Relaxed point defects in Nb3B2 (P4/mbm)

Each is one defect in a periodic cell, named by the atoms that it adds and removes. Nearby atoms may have rearranged, and its site needn't be the most stable one. Unless it was free, the lattice is the bulk crystal's, which may come from another functional.

Co in place of one Nb atom (B24CoNb35, net moment 1.3 μB), relaxed in LDA:
60
Lattice="-6.1286 -6.1286 -3.2507 -12.2572 0 -6.5013 0 0 -9.752" pbc="T T T"
Nb -16.437 -5.053 -17.888
B -14.688 -5.48 -16.263
B -12.903 -2.386 -16.254
Nb -16.422 -5.033 -14.627
Nb -10.287 -5.021 -14.63
Nb -13.358 -4.158 -14.627
Nb -11.181 -1.95 -14.64
Nb -12.252 -6.127 -13.005
B -14.682 -5.483 -12.994
B -8.515 -5.483 -13.003
B -11.608 -3.699 -13.012
Nb -9.183 -3.072 -13.004
B -12.907 -2.418 -13.005
B -6.767 -2.442 -13.002
B -9.839 -0.652 -13.004
Nb -16.435 -5.05 -11.366
Nb -10.287 -5.026 -11.375
Nb -13.355 -4.16 -11.376
Nb -7.205 -4.178 -11.387
Nb -11.162 -1.962 -11.379
Nb -5.021 -1.967 -11.378
Nb -8.097 -1.097 -11.379
Nb -6.129 -6.127 -9.753
B -14.7 -5.491 -9.75
B -8.547 -5.479 -9.754
B -5.477 -3.709 -9.754
Nb -15.33 -3.075 -9.75
Nb -9.193 -3.064 -9.752
Nb -3.056 -3.053 -9.754
B -6.775 -2.426 -9.762
B -9.839 -0.649 -9.75
B -3.686 -0.638 -9.754
Nb -12.257 -0.001 -9.751
B -11.611 -3.702 -9.742
B -12.909 -2.42 -9.75
Nb -10.289 -5.031 -8.125
Nb -13.365 -4.162 -8.126
Nb -7.223 -4.166 -8.125
Nb -11.181 -1.951 -8.117
Nb -5.031 -1.968 -8.128
Nb -8.098 -1.103 -8.129
Nb -1.951 -1.079 -8.138
B -8.547 -5.477 -6.5
B -11.619 -3.687 -6.502
B -5.479 -3.711 -6.499
Nb -9.203 -3.057 -6.5
Nb -3.064 -3.064 -6.501
B -6.777 -2.43 -6.492
B -9.871 -0.646 -6.501
B -3.704 -0.646 -6.51
Nb -6.133 -0.002 -6.5
Nb -7.205 -4.179 -4.864
Nb -5.028 -1.971 -4.877
Nb -8.099 -1.108 -4.874
Nb -1.964 -1.096 -4.877
Nb -6.129 0 -3.251
B -5.483 -3.742 -3.25
B -3.698 -0.649 -3.241
Nb -1.949 -1.076 -1.616
Co 0 0 0

Co in place of one B atom (B23CoNb36), relaxed in LDA:
60
Lattice="-6.1286 -6.1286 -3.2507 -12.2572 0 -6.5013 0 0 -9.752" pbc="T T T"
Nb -16.422 -5.038 -17.875
Nb -12.28 -6.126 -16.252
B -14.683 -5.486 -16.255
B -12.897 -2.425 -16.25
Nb -16.413 -5.037 -14.628
Nb -10.28 -4.984 -14.591
Nb -13.359 -4.161 -14.625
Nb -11.164 -1.965 -14.627
Nb -12.256 -6.128 -13.002
Nb -6.128 -6.125 -12.997
B -14.678 -5.484 -13.004
B -8.549 -5.483 -12.998
B -11.618 -3.706 -13.002
Nb -9.19 -3.063 -12.998
B -12.899 -2.426 -13.004
B -6.775 -2.423 -12.999
B -9.835 -0.648 -13.002
Nb -12.253 0 -13.006
Nb -16.426 -5.033 -11.381
Nb -10.287 -5.034 -11.375
Nb -13.353 -4.165 -11.379
Nb -7.234 -4.17 -11.377
Nb -11.156 -1.971 -11.38
Nb -8.101 -1.101 -11.374
Nb -5.071 -2.008 -11.324
B -14.677 -5.489 -9.752
B -8.548 -5.486 -9.755
B -11.617 -3.703 -9.755
Nb -15.32 -3.089 -9.754
Nb -9.194 -3.062 -9.755
Nb -3.064 -3.063 -9.751
B -12.901 -2.421 -9.755
B -9.834 -0.646 -9.752
B -3.704 -0.639 -9.756
Nb -12.236 -0.004 -9.755
B -5.484 -3.721 -9.741
B -6.785 -2.419 -9.741
Nb -10.277 -4.988 -8.165
Nb -13.349 -4.156 -8.127
Nb -7.218 -4.156 -8.129
Nb -11.158 -1.961 -8.126
Nb -5.032 -1.967 -8.127
Nb -8.1 -1.09 -8.126
Nb -1.97 -1.095 -8.127
B -8.477 -5.413 -6.503
B -11.614 -3.709 -6.499
B -5.485 -3.721 -6.515
Nb -3.065 -3.064 -6.502
Nb -9.197 -3.044 -6.503
B -6.785 -2.421 -6.516
B -9.842 -0.641 -6.502
B -3.703 -0.643 -6.498
Nb -6.127 0 -6.503
Nb -7.226 -4.159 -4.874
Nb -5.074 -2.009 -4.931
Nb -8.099 -1.103 -4.88
Nb -1.92 -1.089 -4.912
B -5.488 -3.711 -3.248
Co -3.773 -0.705 -3.245
Nb -1.922 -1.083 -1.588
